Relaxed crystal structures

Zr3TiPb2C2 (P3m1), relaxed in r2SCAN:
{"group": "P3m1", "cell": {"a": 3.362, "c": 14.641}, "sites": [["Zr", "1a", 0, 0, 0], ["Zr", "1a", 0, 0, 0.3433], ["Zr", "1b", "1/3", "2/3", 0.512], ["Ti", "1b", "1/3", "2/3", 0.8447], ["Pb", "1a", 0, 0, 0.6842], ["Pb", "1b", "1/3", "2/3", 0.1718], ["C", "1c", "2/3", "1/3", 0.4277], ["C", "1c", "2/3", "1/3", 0.9144]]}
